Relaxed structures from a DFT study of these cases:
- a Se vacancy with added 2 H near the interface of amorphous HfO2 on monolayer WSe2
- a Se vacancy near the interface of amorphous HfO2 on monolayer WSe2

They can include metastable forms and reference structures, such as a clean host or a free molecule. Learned potentials proposed many of the starting structures, and made any amorphous part.

A periodic cell (H10Hf50O104Se31W16, charge -1, net moment 1 μB), relaxed in r2SCAN+rVV10:
211
Lattice="13.1978 0 0 0 11.4296 0 0 0 20.1295" pbc="T T T"
Se 5.238 0.62 1.434
Se 8.666 0.625 1.465
Se 6.922 3.441 1.498
Se 10.279 3.479 1.538
Se 5.219 6.305 1.539
Se 8.574 6.362 1.514
Se 6.931 9.238 1.525
Se 1.903 0.6 1.574
Se 11.894 0.614 1.615
Se 3.57 3.427 1.568
Se 0.315 3.471 1.585
Se 1.956 6.314 1.616
Se 11.896 6.332 1.582
Se 0.311 9.182 1.603
Se 3.538 9.188 1.553
Se 10.252 9.204 1.58
W 3.628 11.11 3.129
W 6.967 11.25 3.104
W 5.235 2.429 3.167
W 8.622 2.487 3.152
W 3.613 5.323 3.231
W 6.926 5.367 3.152
W 10.219 5.388 3.202
W 5.221 8.263 3.155
W 8.567 8.267 3.194
W 10.211 11.109 3.245
W 1.944 2.493 3.255
W 11.871 2.531 3.259
W 0.306 5.361 3.268
W 1.965 8.235 3.262
W 11.867 8.227 3.261
W 0.322 11.076 3.289
H 5.815 0.822 4.107
Se 6.929 3.405 4.774
Se 5.289 6.345 4.801
Se 8.536 6.341 4.836
Se 6.862 9.318 4.78
Se 2.07 0.591 4.91
Se 11.858 0.624 4.933
Se 8.525 0.658 4.888
Se 3.645 3.371 4.894
Se 0.309 3.465 4.936
Se 10.184 3.489 4.87
Se 1.98 6.308 4.908
Se 11.838 6.317 4.921
Se 0.318 9.164 4.942
Se 10.187 9.191 4.905
Se 3.671 9.264 4.871
H 3.048 5.848 6.918
H 3.611 0.836 7.008
H 5.925 6.681 7.011
O 5.511 3.494 7.275
H 8.515 7.13 7.262
H 0.41 0.351 7.449
O 3.563 6.069 7.714
O 0.182 10.871 7.701
O 0.988 2.08 7.768
O 10.982 2.557 7.812
O 3.992 0.966 7.902
O 6.18 6.362 7.894
O 8.443 7.761 7.996
Hf 6.113 1.817 8.067
O 2.887 9.357 8.159
O 8.034 1.374 8.432
O 13.128 5.033 8.547
O 1.057 7.675 8.519
Hf 12.714 3.151 8.589
Hf 5.043 4.755 8.715
O 11.972 8.681 8.909
O 10.718 6.42 9.045
Hf 2.396 1.917 9.105
Hf 2.985 7.496 9.078
Hf 0.698 9.666 9.085
O 5.947 11.348 9.063
O 3.266 3.759 9.169
Hf 10.054 8.29 9.297
Hf 4.111 10.384 9.34
Hf 9.979 2.054 9.359
O 5.074 8.556 9.381
Hf 6.907 7.487 9.486
O 8.8 3.771 9.617
Hf 12.762 6.708 9.561
O 5.875 2.901 9.694
O 9.898 11.273 9.726
O 2.205 11.392 9.735
O 8.144 9.247 9.854
Hf 7.822 11.268 9.911
O 11.882 1.357 10.147
O 0.923 2.939 10.209
O 6.515 5.498 10.179
O 4.085 6.052 10.214
O 11.322 3.639 10.332
Hf 9.958 5.201 10.615
O 1.658 6.268 10.581
O 2.328 9.038 10.573
O 8.823 7.054 10.711
O 13.145 10.603 10.886
Hf 7.341 3.346 11.047
Hf 2.407 4.427 10.972
O 8.387 1.473 11.081
O 3.24 1.98 11.093
O 13.16 8.045 11.184
O 10.534 9.014 11.213
Hf 11.251 11.143 11.272
O 11.616 6.076 11.403
O 4.26 10.719 11.406
O 6.437 7.849 11.6
O 7.071 10.522 11.699
Hf 12.701 2.67 11.775
Hf 1.799 11.021 11.822
Hf 5.261 6.08 11.905
O 8.899 4.353 12.139
Hf 1.762 7.78 12.131
Hf 8.492 8.779 12.084
O 6.321 1.934 12.34
O 0.93 4.243 12.353
O 3.812 4.653 12.361
Hf 4.425 1.283 12.482
O 6.391 4.477 12.515
O 3.856 7.801 12.471
O 0.798 1.243 12.624
O 11.258 1.306 12.585
Hf 5.321 9.366 12.633
Hf 11.744 7.666 12.666
O 9.375 10.661 12.895
O 1.418 9.517 13.124
Hf 7.665 0.524 13.176
O 11.828 3.726 13.304
O 2.978 0.165 13.404
O 9.785 8.055 13.507
O 0.48 7.105 13.582
O 5.622 11.29 13.646
O 7.211 8.949 13.73
O 11.977 9.499 13.72
O 8.615 2.249 13.8
O 3.688 2.485 13.994
Hf 7.866 4.218 13.966
Hf 0.087 5.055 14.119
O 8.004 6.22 14.133
O 5.255 6.299 14.062
Hf 10.594 2.408 14.206
O 11.479 6.204 14.157
Hf 4.263 4.362 14.441
Hf 1.865 1.515 14.485
O 2.661 5.607 14.532
O 4.857 8.995 14.633
O 0.676 3.103 14.805
Hf 10.279 9.985 14.788
O 10.568 0.574 15.072
O 6.225 3.851 15.061
O 9.632 4.258 15.138
Hf 6.667 7.551 15.121
Hf 0.371 9.334 15.123
O 7.683 0.034 15.156
Hf 9.784 6.48 15.179
Hf 3.528 7.296 15.229
O 1.172 11.249 15.447
Hf 5.61 10.751 15.615
O 2.21 8.687 15.739
O 10.171 8.315 15.989
O 11.485 2.612 16.086
O 13.174 5.142 16.118
O 11.953 10.15 16.185
O 5.205 7.104 16.406
O 2.267 2.087 16.477
O 4.197 4.003 16.53
O 7.959 6.846 16.48
O 13.143 7.84 16.61
O 6.66 9.379 16.645
O 6.034 1.142 16.718
O 3.983 11.097 16.814
O 8.094 2.876 16.869
Hf 0.224 3.204 16.892
O 9.562 10.667 16.934
Hf 11.403 0.574 17.039
Hf 8.224 0.791 17.047
O 2.952 6.541 17.012
Hf 6.158 3.381 17.073
O 10.224 5.831 17.097
Hf 10.088 3.733 17.258
Hf 1.916 0.129 17.413
O 0.055 1.174 17.588
Hf 12.405 6.156 17.817
Hf 1.715 7.973 17.793
O 9.943 1.661 17.917
Hf 10.602 8.995 17.87
O 6.434 5.124 18.034
Hf 3.169 3.124 18.105
O 11.9 4.117 18.129
Hf 4.701 6.429 18.214
O 1.378 9.909 18.248
O 1.373 3.759 18.374
Hf 8.105 6.411 18.37
Hf 5.021 0.528 18.504
O 7.272 0.028 18.624
O 8.794 8.401 18.642
O 5.177 2.609 18.666
Hf 6.953 9.409 18.666
O 3.062 1.137 18.795
O 0.808 6.599 18.842
O 11.38 7.533 18.816
O 11.452 10.678 18.757
O 8.987 4.571 18.914
O 6.404 7.455 18.916
O 3.602 8.033 18.886
O 3.567 4.97 19.133
H 4.07 8.874 19.148
O 5.136 10.067 19.13
H 2.659 5.296 19.296
H 12.277 10.613 19.258
H 8.523 4.001 19.548

A periodic cell (H10Hf50O104Se31W16), relaxed in r2SCAN+rVV10:
211
Lattice="13.1978 0 0 0 11.4296 0 0 0 20.1295" pbc="T T T"
Se 5.217 0.592 1.38
Se 1.862 0.587 1.5
Se 8.616 0.596 1.463
Se 0.297 3.461 1.538
Se 6.906 3.465 1.464
Se 10.264 3.468 1.514
Se 5.221 6.32 1.524
Se 8.556 6.348 1.518
Se 3.547 9.177 1.528
Se 6.935 9.248 1.53
Se 11.852 0.596 1.573
Se 3.611 3.383 1.573
Se 1.941 6.309 1.571
Se 11.877 6.312 1.568
Se 0.29 9.157 1.566
Se 10.228 9.186 1.562
W 5.409 2.352 3.127
W 8.586 2.506 3.13
W 5.227 8.273 3.149
W 3.565 11.127 3.102
W 6.904 11.29 3.091
W 1.898 2.435 3.198
W 11.858 2.511 3.223
W 0.305 5.347 3.235
W 3.598 5.351 3.185
W 6.902 5.351 3.157
W 10.204 5.365 3.192
W 1.951 8.225 3.231
W 8.559 8.249 3.189
W 11.852 8.213 3.237
W 0.299 11.062 3.24
W 10.186 11.092 3.225
H 4.787 0.537 4.115
Se 3.664 3.337 4.735
Se 6.959 3.386 4.812
Se 5.259 6.346 4.793
Se 8.525 6.322 4.834
Se 3.637 9.262 4.836
Se 6.862 9.336 4.766
Se 1.995 0.574 4.884
Se 11.838 0.606 4.898
Se 8.488 0.671 4.866
Se 0.304 3.444 4.896
Se 10.186 3.463 4.851
Se 1.967 6.298 4.881
Se 11.836 6.299 4.896
Se 0.305 9.159 4.911
Se 10.182 9.179 4.893
H 4.714 3.487 6.476
H 5.901 6.62 7.035
H 2.936 5.809 7.073
O 5.317 3.472 7.251
H 8.493 7.096 7.291
H 0.418 0.389 7.485
O 3.586 6.131 7.716
O 0.155 10.914 7.72
O 1.038 2.152 7.76
O 11.057 2.505 7.834
O 6.206 6.289 7.896
O 8.416 7.762 7.991
Hf 6.067 1.703 8.12
O 4.091 1.01 8.243
O 2.846 9.448 8.183
O 8.04 1.362 8.45
O 13.156 5.078 8.508
O 1.077 7.707 8.549
Hf 12.76 3.202 8.607
Hf 5.01 4.828 8.852
O 11.971 8.679 8.907
O 10.717 6.429 9.021
O 6.081 11.244 8.978
Hf 2.462 1.931 9.083
Hf 3.027 7.597 9.088
Hf 0.681 9.697 9.103
O 3.227 3.863 9.213
Hf 10.039 8.296 9.294
O 5.091 8.642 9.271
Hf 4.111 10.53 9.279
Hf 10.005 2.033 9.366
Hf 12.762 6.734 9.55
Hf 6.853 7.52 9.475
O 5.928 2.974 9.6
O 8.829 3.752 9.6
O 9.927 11.197 9.725
O 2.145 0.016 9.792
O 8.136 9.216 9.854
Hf 7.885 11.246 9.912
O 0.87 2.907 10.242
O 6.553 5.461 10.228
O 4.261 6.261 10.162
O 11.778 1.331 10.318
O 11.344 3.65 10.32
Hf 9.96 5.209 10.581
O 1.762 6.251 10.611
O 2.3 9.066 10.614
O 8.819 7.044 10.708
O 13.099 10.583 10.927
Hf 7.368 3.348 11.037
O 8.457 1.468 11.09
O 3.228 2.132 11.12
Hf 2.328 4.341 11.054
O 13.171 8.018 11.186
O 10.525 8.977 11.215
O 4.308 10.789 11.35
O 11.607 6.08 11.389
Hf 11.204 11.09 11.378
O 6.421 7.874 11.57
O 7.095 10.517 11.69
Hf 12.641 2.635 11.823
Hf 1.744 11.008 11.833
Hf 5.292 6.097 11.933
O 8.877 4.382 12.11
Hf 1.768 7.749 12.131
Hf 8.477 8.743 12.075
O 6.314 1.89 12.215
O 3.794 4.739 12.339
Hf 4.414 1.299 12.434
O 0.863 4.231 12.403
O 6.35 4.425 12.54
O 3.859 7.835 12.474
O 0.795 1.253 12.649
Hf 5.306 9.394 12.613
Hf 11.732 7.662 12.657
O 11.292 1.226 12.779
O 9.392 10.672 12.875
Hf 7.666 0.529 13.135
O 1.39 9.506 13.158
O 11.774 3.716 13.34
O 2.978 0.176 13.369
O 9.771 8.055 13.5
O 0.468 7.085 13.584
O 5.631 11.322 13.63
O 7.17 8.946 13.703
O 11.93 9.545 13.651
O 8.564 2.275 13.77
Hf 7.874 4.254 13.948
O 3.703 2.51 13.967
Hf 0.029 5.056 14.147
O 5.268 6.325 14.063
O 8.003 6.255 14.092
O 11.458 6.207 14.153
Hf 10.54 2.409 14.266
Hf 4.309 4.374 14.435
Hf 1.89 1.545 14.472
O 2.71 5.608 14.567
O 4.823 9.021 14.632
O 0.686 3.127 14.833
Hf 10.249 10.052 14.79
O 6.266 3.893 15.081
O 9.623 4.271 15.141
Hf 6.666 7.565 15.116
Hf 0.352 9.419 15.06
O 7.725 11.36 15.114
Hf 9.772 6.509 15.168
O 10.217 0.665 15.309
Hf 3.515 7.304 15.252
O 1.23 11.256 15.437
Hf 5.647 10.744 15.577
O 2.077 8.608 15.762
O 10.168 8.367 15.939
O 11.943 10.333 16.015
O 11.514 2.604 16.105
O 13.169 5.192 16.157
O 7.97 6.825 16.45
O 5.205 7.107 16.405
O 2.3 2.095 16.472
O 4.239 3.989 16.519
O 6.089 1.141 16.647
O 6.709 9.346 16.589
O 12.903 8.024 16.805
O 4.019 11.09 16.796
O 8.149 2.862 16.863
Hf 0.256 3.219 16.904
Hf 8.322 0.78 16.952
Hf 6.214 3.396 17.076
O 10.245 5.844 17.087
O 2.954 6.579 17.054
Hf 11.412 0.584 17.152
O 9.628 10.612 17.172
Hf 10.111 3.735 17.269
Hf 1.965 0.155 17.407
O 0.099 1.194 17.599
Hf 1.695 8.011 17.817
Hf 10.805 8.911 17.808
Hf 12.387 6.128 17.907
O 9.98 1.694 18.004
O 6.457 5.137 18.047
Hf 3.225 3.129 18.095
O 11.918 4.101 18.171
Hf 4.738 6.475 18.227
Hf 8.163 6.431 18.347
O 1.397 9.956 18.295
Hf 5.093 0.511 18.437
O 1.427 3.778 18.37
O 7.316 0.053 18.549
O 8.879 8.366 18.595
Hf 7.088 9.429 18.574
O 5.237 2.592 18.652
O 11.754 10.546 18.7
O 3.123 1.138 18.78
O 9.017 4.577 18.916
O 0.822 6.622 18.868
O 11.299 7.421 18.939
O 6.462 7.492 18.896
O 3.614 8.092 18.879
H 12.692 10.422 18.94
O 3.627 4.979 19.132
H 4.122 8.927 19.101
O 5.244 10.063 19.089
H 2.708 5.293 19.254
H 8.519 3.989 19.501

A periodic cell (H10Hf50O104Se31W16), relaxed in r2SCAN+rVV10:
211
Lattice="13.1978 0 0 0 11.4296 0 0 0 20.1295" pbc="T T T"
Se 5.255 0.592 1.379
Se 8.643 0.602 1.447
Se 1.891 0.585 1.522
Se 3.556 3.441 1.532
Se 6.858 3.417 1.505
Se 0.268 3.476 1.539
Se 10.235 3.458 1.522
Se 5.217 6.325 1.527
Se 8.563 6.329 1.513
Se 6.952 9.177 1.484
Se 11.871 0.599 1.578
Se 1.946 6.336 1.582
Se 11.874 6.316 1.574
Se 0.309 9.173 1.584
Se 10.247 9.178 1.556
Se 3.56 9.257 1.581
W 5.109 2.353 3.133
W 8.577 2.46 3.137
W 6.897 5.357 3.144
W 5.269 8.283 3.149
W 6.947 11.136 3.055
W 3.611 11.277 3.145
W 1.895 2.485 3.196
W 11.839 2.512 3.228
W 0.301 5.36 3.239
W 3.591 5.35 3.199
W 10.199 5.358 3.196
W 1.961 8.242 3.243
W 8.566 8.239 3.185
W 11.862 8.217 3.242
W 10.2 11.083 3.217
W 0.316 11.08 3.258
H 5.69 0.524 4.067
Se 6.85 3.347 4.728
Se 8.491 0.612 4.841
Se 3.553 3.383 4.825
Se 8.523 6.308 4.833
Se 5.267 6.352 4.791
Se 3.665 9.325 4.819
Se 6.889 9.277 4.797
Se 2.006 0.635 4.913
Se 11.839 0.608 4.904
Se 0.276 3.458 4.896
Se 10.153 3.452 4.857
Se 1.966 6.316 4.891
Se 11.831 6.301 4.901
Se 0.316 9.17 4.922
Se 10.191 9.175 4.889
H 4.782 3.512 6.465
H 5.893 6.621 7.039
H 2.918 5.795 7.096
O 5.34 3.482 7.265
H 8.488 7.096 7.296
H 0.409 0.394 7.492
O 3.578 6.129 7.722
O 0.149 10.917 7.723
O 1.028 2.155 7.768
O 11.049 2.506 7.843
O 6.195 6.295 7.904
O 8.411 7.761 7.997
Hf 6.062 1.706 8.135
O 4.085 1.015 8.25
O 2.839 9.451 8.187
O 8.034 1.364 8.459
O 13.149 5.08 8.514
Hf 12.752 3.205 8.615
O 1.07 7.709 8.554
Hf 5.003 4.833 8.863
O 11.965 8.681 8.912
O 10.711 6.43 9.028
O 6.074 11.244 8.986
Hf 2.455 1.934 9.088
Hf 3.02 7.601 9.091
Hf 0.674 9.7 9.107
O 3.221 3.866 9.219
Hf 10.032 8.297 9.3
O 5.083 8.645 9.275
Hf 4.104 10.533 9.283
Hf 9.998 2.034 9.375
Hf 6.845 7.523 9.48
O 5.916 2.974 9.615
O 8.821 3.754 9.608
Hf 12.756 6.736 9.556
O 9.922 11.199 9.733
O 2.138 0.017 9.795
O 8.13 9.217 9.859
Hf 7.88 11.246 9.919
O 0.862 2.911 10.249
O 6.545 5.463 10.235
O 4.253 6.267 10.169
O 11.771 1.332 10.326
O 11.336 3.651 10.328
Hf 9.952 5.21 10.588
O 1.752 6.252 10.617
O 2.293 9.067 10.618
O 8.811 7.045 10.714
O 13.094 10.584 10.931
Hf 7.362 3.35 11.046
O 8.449 1.469 11.098
O 3.218 2.132 11.126
Hf 2.319 4.343 11.06
O 13.163 8.02 11.193
O 10.518 8.977 11.22
O 11.599 6.081 11.396
O 4.299 10.791 11.354
Hf 11.199 11.09 11.386
O 6.413 7.877 11.574
O 7.087 10.518 11.695
Hf 12.633 2.637 11.83
Hf 1.739 11.01 11.837
Hf 5.284 6.101 11.939
O 8.87 4.383 12.117
Hf 1.761 7.75 12.136
Hf 8.469 8.743 12.081
O 6.307 1.892 12.223
O 3.786 4.742 12.343
Hf 4.406 1.302 12.44
O 0.856 4.233 12.411
O 6.342 4.428 12.548
O 3.852 7.837 12.479
Hf 5.297 9.396 12.618
O 0.787 1.253 12.653
Hf 11.723 7.663 12.664
O 11.286 1.227 12.786
O 9.384 10.672 12.88
Hf 7.659 0.531 13.139
O 1.384 9.508 13.162
O 11.767 3.718 13.347
O 2.971 0.177 13.374
O 9.763 8.056 13.505
O 0.461 7.089 13.593
O 5.623 11.323 13.634
O 7.161 8.946 13.707
O 11.921 9.548 13.654
O 8.557 2.276 13.776
O 3.694 2.513 13.97
Hf 7.867 4.255 13.956
O 5.26 6.328 14.069
O 7.996 6.256 14.096
Hf 0.022 5.058 14.155
O 11.451 6.208 14.16
Hf 10.533 2.41 14.273
Hf 4.303 4.376 14.439
Hf 1.882 1.546 14.475
O 2.703 5.611 14.575
O 4.811 9.024 14.636
O 0.678 3.128 14.841
Hf 10.239 10.052 14.797
O 6.258 3.896 15.087
O 9.616 4.272 15.149
Hf 6.659 7.566 15.121
Hf 0.345 9.421 15.062
O 7.718 11.36 15.116
Hf 9.764 6.507 15.175
O 10.209 0.666 15.315
Hf 3.507 7.308 15.259
O 1.223 11.256 15.44
Hf 5.639 10.746 15.58
O 2.064 8.608 15.773
O 10.162 8.365 15.943
O 11.936 10.332 16.018
O 11.505 2.604 16.112
O 13.159 5.193 16.166
O 5.197 7.113 16.412
O 2.294 2.091 16.475
O 4.231 3.986 16.518
O 7.961 6.82 16.453
O 6.707 9.343 16.581
O 6.08 1.14 16.651
O 12.887 8.025 16.822
O 4.012 11.086 16.802
O 8.141 2.861 16.864
Hf 0.245 3.217 16.911
Hf 8.317 0.78 16.951
Hf 6.206 3.397 17.082
O 10.232 5.843 17.099
O 2.949 6.587 17.063
Hf 11.405 0.582 17.157
O 9.622 10.607 17.171
Hf 10.101 3.732 17.279
Hf 1.96 0.151 17.411
O 0.092 1.192 17.602
Hf 1.686 8.011 17.83
Hf 10.809 8.905 17.81
Hf 12.38 6.125 17.919
O 9.972 1.691 18.008
Hf 3.218 3.125 18.091
O 6.446 5.137 18.051
O 11.909 4.098 18.179
Hf 4.733 6.482 18.236
O 1.389 9.957 18.304
Hf 5.088 0.507 18.443
O 1.419 3.772 18.376
Hf 8.16 6.426 18.351
O 7.313 0.051 18.546
O 8.878 8.359 18.594
Hf 7.094 9.428 18.562
O 5.224 2.592 18.654
O 11.746 10.546 18.705
O 3.116 1.136 18.786
O 9.001 4.567 18.923
O 0.818 6.615 18.876
O 11.295 7.419 18.949
O 6.46 7.494 18.895
O 3.599 8.088 18.908
H 12.683 10.425 18.948
O 3.614 4.982 19.125
H 4.104 8.919 19.137
O 5.251 10.059 19.09
H 2.693 5.298 19.232
H 8.499 3.987 19.515

A periodic cell (H10Hf50O104Se31W16), relaxed in r2SCAN+rVV10:
211
Lattice="13.1978 0 0 0 11.4296 0 0 0 20.1295" pbc="T T T"
Se 5.195 0.634 1.375
Se 6.93 3.478 1.41
Se 8.497 0.563 1.549
Se 3.498 3.422 1.503
Se 10.227 3.437 1.531
Se 5.187 6.301 1.474
Se 8.556 6.356 1.514
Se 3.504 9.181 1.521
Se 6.914 9.196 1.496
Se 1.907 0.542 1.574
Se 11.82 0.588 1.585
Se 0.258 3.434 1.561
Se 1.889 6.322 1.569
Se 11.845 6.306 1.573
Se 0.256 9.166 1.59
Se 10.2 9.195 1.581
W 5.28 2.516 3.04
W 8.514 2.53 3.139
W 6.873 5.354 3.115
W 5.215 8.227 3.118
W 3.727 11.015 3.139
W 6.659 11.038 3.133
W 1.909 2.461 3.208
W 11.819 2.486 3.246
W 0.268 5.339 3.24
W 3.562 5.343 3.157
W 10.183 5.346 3.196
W 1.929 8.226 3.242
W 8.513 8.253 3.203
W 10.161 11.085 3.243
W 11.819 8.2 3.253
W 0.26 11.057 3.263
H 5.36 1.062 4.087
Se 2.055 0.536 4.845
Se 8.349 0.601 4.8
Se 3.615 3.389 4.752
Se 6.882 3.434 4.764
Se 5.231 6.314 4.762
Se 8.492 6.306 4.815
Se 11.803 0.598 4.936
Se 0.279 3.431 4.901
Se 10.133 3.443 4.864
Se 1.942 6.292 4.871
Se 11.806 6.284 4.91
Se 0.277 9.154 4.926
Se 3.663 9.193 4.871
Se 6.782 9.203 4.851
Se 10.145 9.178 4.907
H 4.728 3.47 6.466
H 5.898 6.619 7.023
H 2.933 5.793 7.068
O 5.321 3.446 7.247
H 8.499 7.082 7.28
H 0.431 0.378 7.47
O 1.046 2.142 7.75
O 3.588 6.117 7.704
O 0.163 10.907 7.714
O 11.065 2.497 7.828
O 6.205 6.282 7.881
O 8.425 7.746 7.982
Hf 6.074 1.688 8.123
O 4.098 0.995 8.239
O 2.854 9.438 8.171
O 8.047 1.353 8.449
O 13.166 5.07 8.497
O 1.084 7.699 8.537
Hf 12.77 3.195 8.596
Hf 5.015 4.818 8.84
O 11.979 8.67 8.898
O 10.726 6.419 9.013
O 6.088 11.229 8.976
Hf 2.468 1.919 9.074
Hf 3.032 7.586 9.076
Hf 0.687 9.689 9.096
O 3.234 3.851 9.202
Hf 10.047 8.286 9.284
O 5.095 8.626 9.262
Hf 4.115 10.517 9.272
Hf 10.015 2.025 9.36
Hf 12.771 6.725 9.541
Hf 6.861 7.51 9.463
O 5.934 2.966 9.597
O 8.838 3.744 9.593
O 9.937 11.19 9.719
O 2.15 0.004 9.783
O 8.144 9.207 9.843
Hf 7.896 11.235 9.905
O 0.877 2.9 10.232
O 6.557 5.458 10.213
O 4.255 6.24 10.154
O 11.785 1.323 10.313
O 11.354 3.643 10.311
Hf 9.97 5.2 10.574
O 1.76 6.243 10.601
O 2.31 9.056 10.601
O 8.827 7.035 10.7
O 13.107 10.576 10.92
Hf 7.379 3.34 11.03
Hf 2.336 4.336 11.042
O 8.465 1.46 11.086
O 3.232 2.12 11.111
O 13.178 8.015 11.175
O 10.532 8.969 11.205
O 4.311 10.78 11.343
O 11.616 6.074 11.381
Hf 11.213 11.082 11.373
O 6.427 7.865 11.558
O 7.102 10.508 11.681
Hf 12.649 2.629 11.814
Hf 1.752 11.004 11.825
Hf 5.296 6.09 11.921
O 8.887 4.374 12.102
Hf 1.775 7.743 12.12
Hf 8.483 8.733 12.065
O 6.32 1.884 12.207
O 3.8 4.729 12.332
Hf 4.42 1.294 12.428
O 0.873 4.224 12.393
O 6.36 4.421 12.527
O 3.866 7.827 12.461
O 0.802 1.246 12.641
Hf 11.739 7.657 12.647
Hf 5.313 9.386 12.602
O 11.3 1.22 12.773
O 9.398 10.666 12.866
Hf 7.673 0.523 13.124
O 1.398 9.5 13.147
O 11.782 3.712 13.329
O 2.985 0.17 13.363
O 9.778 8.048 13.489
O 0.474 7.08 13.573
O 11.935 9.543 13.641
O 5.637 11.316 13.618
O 7.177 8.938 13.691
O 8.568 2.27 13.763
Hf 7.879 4.249 13.941
O 3.709 2.504 13.959
Hf 0.038 5.052 14.136
O 8.009 6.249 14.081
O 11.466 6.203 14.144
O 5.273 6.32 14.052
Hf 10.547 2.406 14.257
Hf 4.312 4.369 14.428
Hf 1.896 1.54 14.464
O 2.715 5.606 14.559
O 4.827 9.017 14.62
O 0.693 3.123 14.824
Hf 10.253 10.05 14.781
O 6.269 3.894 15.072
O 9.63 4.268 15.132
Hf 6.672 7.558 15.104
Hf 0.357 9.417 15.05
O 7.729 11.356 15.102
Hf 9.779 6.505 15.157
Hf 3.522 7.302 15.243
O 10.219 0.663 15.301
O 1.235 11.251 15.429
Hf 5.649 10.744 15.565
O 2.082 8.605 15.752
O 10.173 8.364 15.928
O 11.946 10.33 16.006
O 11.52 2.601 16.094
O 13.176 5.189 16.147
O 7.976 6.82 16.439
O 5.213 7.104 16.395
O 2.304 2.089 16.464
O 4.242 3.981 16.508
O 6.089 1.142 16.634
O 6.716 9.341 16.567
O 12.907 8.024 16.796
O 4.025 11.08 16.792
Hf 8.328 0.783 16.934
O 8.152 2.864 16.851
Hf 0.26 3.215 16.895
O 2.965 6.583 17.046
Hf 11.416 0.581 17.143
Hf 6.216 3.395 17.069
O 10.253 5.843 17.077
O 9.63 10.607 17.16
Hf 10.116 3.733 17.26
Hf 1.968 0.151 17.402
O 0.102 1.191 17.59
Hf 1.702 8.011 17.807
Hf 10.82 8.907 17.795
Hf 12.394 6.124 17.897
O 9.983 1.693 17.99
O 6.461 5.137 18.04
Hf 3.228 3.123 18.085
O 11.923 4.098 18.16
Hf 4.747 6.481 18.221
Hf 8.172 6.428 18.337
O 1.4 9.952 18.29
Hf 5.1 0.506 18.43
O 1.43 3.772 18.362
O 7.322 0.052 18.525
Hf 7.111 9.431 18.54
O 5.24 2.589 18.644
O 8.892 8.361 18.583
O 11.754 10.546 18.694
O 3.128 1.133 18.772
O 9.026 4.576 18.908
O 0.833 6.616 18.853
O 11.313 7.422 18.93
O 6.475 7.498 18.884
O 3.622 8.099 18.873
H 12.69 10.427 18.943
O 3.624 4.984 19.106
H 4.137 8.932 19.09
O 5.267 10.06 19.088
H 2.703 5.298 19.214
H 8.529 3.991 19.498
